Relaxed surfaces of NaFeS2 (I-42d)

Miller indices refer to the conventional cell with roughly a = 6.1 Å, c = 10.0 Å. A slab's termination, or an adsorbate's site, needn't be the most stable one. Unless it was free, the lattice is the bulk crystal's, which may come from another functional.

A (101) slab (6 Fe, 6 Na and 12 S atoms), relaxed in r2SCAN with the first 8 atoms held:
24
Lattice="6.1432 0 0 -3.0716 5.7377 0 0 0 29.3571" pbc="T T F"
Na 3.072 2.449 12.599
S 1.085 0.603 13.247
Na 0 4.496 13.896
S 4.607 2.409 14.925
Fe 0 0.805 15.193
S 1.986 4.697 15.842
Fe 3.072 2.851 16.49
S 1.536 1.247 16.758
S 0.785 3.941 7.867
Na 5.417 0.539 8.125
Na 2.593 2.647 9.331
S 1.47 0.039 9.723
Fe -0.093 4.118 9.848
S -1.154 2.205 10.554
Fe -0.051 0.385 11.325
S 1.506 4.465 11.466
Na 0.454 5.467 17.991
S 4.107 2.675 18.594
S 1.633 0.34 20.344
Fe 2.68 2.298 20.329
S 1.109 3.873 20.28
Fe -1.087 3.878 20.365
Na 5.316 0.296 21.601
S 4.055 2.776 22.035

A (102) slab (12 Fe, 12 Na and 24 S atoms), relaxed in r2SCAN with the first 16 atoms held:
48
Lattice="6.1432 0 0 0 15.6493 0 0 0 24.8902" pbc="T T F"
S 4.607 13.136 11.215
S 5.058 1.045 11.494
Fe 0 3.002 11.494
Na 0 6.914 11.494
S 4.157 8.87 11.494
Na 0 10.826 11.494
Fe 0 14.738 11.494
S 4.607 4.604 11.773
S 1.536 2.9 13.117
Na 3.072 0.59 13.396
Fe 3.072 4.502 13.396
S 1.986 6.458 13.396
Fe 3.072 8.415 13.396
Na 3.072 12.327 13.396
S 1.085 14.283 13.396
S 1.536 10.017 13.675
S 4.018 14.234 7.734
S 3.73 3.129 8.024
Na 2.012 5.672 8.142
S 4.42 9.971 8.076
Na 5.514 0.893 8.336
Na 5.967 12.498 8.263
S 4.709 6.384 8.463
Fe 5.257 8.359 9.244
Fe 4.864 4.379 9.336
S 1.298 8.203 9.403
S 0.792 3.531 9.517
Fe 3.103 13.58 9.555
Fe 2.931 9.716 9.684
S 1.934 11.64 9.781
S 1.402 15.037 9.815
Na 2.769 1.714 10.097
Na 5.839 5.788 14.79
S 4.473 8.116 15.077
S 5.006 11.512 15.108
Fe 6.002 13.437 15.206
Fe 0.032 9.572 15.336
S 3.861 3.974 15.374
S 4.369 14.95 15.488
Fe 1.791 3.124 15.555
Fe 2.185 14.793 15.647
S 1.636 1.118 16.427
Na 2.441 6.609 16.553
Na 2.895 10.652 16.622
Na 5.083 1.833 16.748
S 1.349 13.18 16.813
S 0.657 4.374 16.866
S 0.946 8.918 17.157

A (101) slab (6 Fe, 6 Na and 12 S atoms), relaxed in r2SCAN with the first 10 atoms held:
24
Lattice="6.1432 0 0 -3.0716 5.7377 0 0 0 29.7377" pbc="T T F"
Na 3.072 2.449 11.95
S 1.085 0.603 12.599
Na 0 4.496 13.247
S 4.607 2.409 14.277
Fe 0 0.805 14.545
S 1.986 4.697 15.193
Fe 3.072 2.851 15.842
S 1.536 1.247 16.11
Na 0 4.898 17.139
S 4.157 3.052 17.788
S 1.242 4.255 7.68
Na 3.107 2.257 8.14
S 1.627 0.109 9.131
Fe 0.073 4.239 9.414
S -1.027 2.402 10.088
Fe 0.052 0.51 10.593
S 1.59 4.614 10.964
Na 5.786 0.565 17.894
S 1.247 4.371 19.53
Fe 2.731 2.659 19.606
S 1.608 0.729 19.817
Fe -1.009 4.227 19.835
Na 5.407 0.462 21.306
S 4.109 2.978 21.354
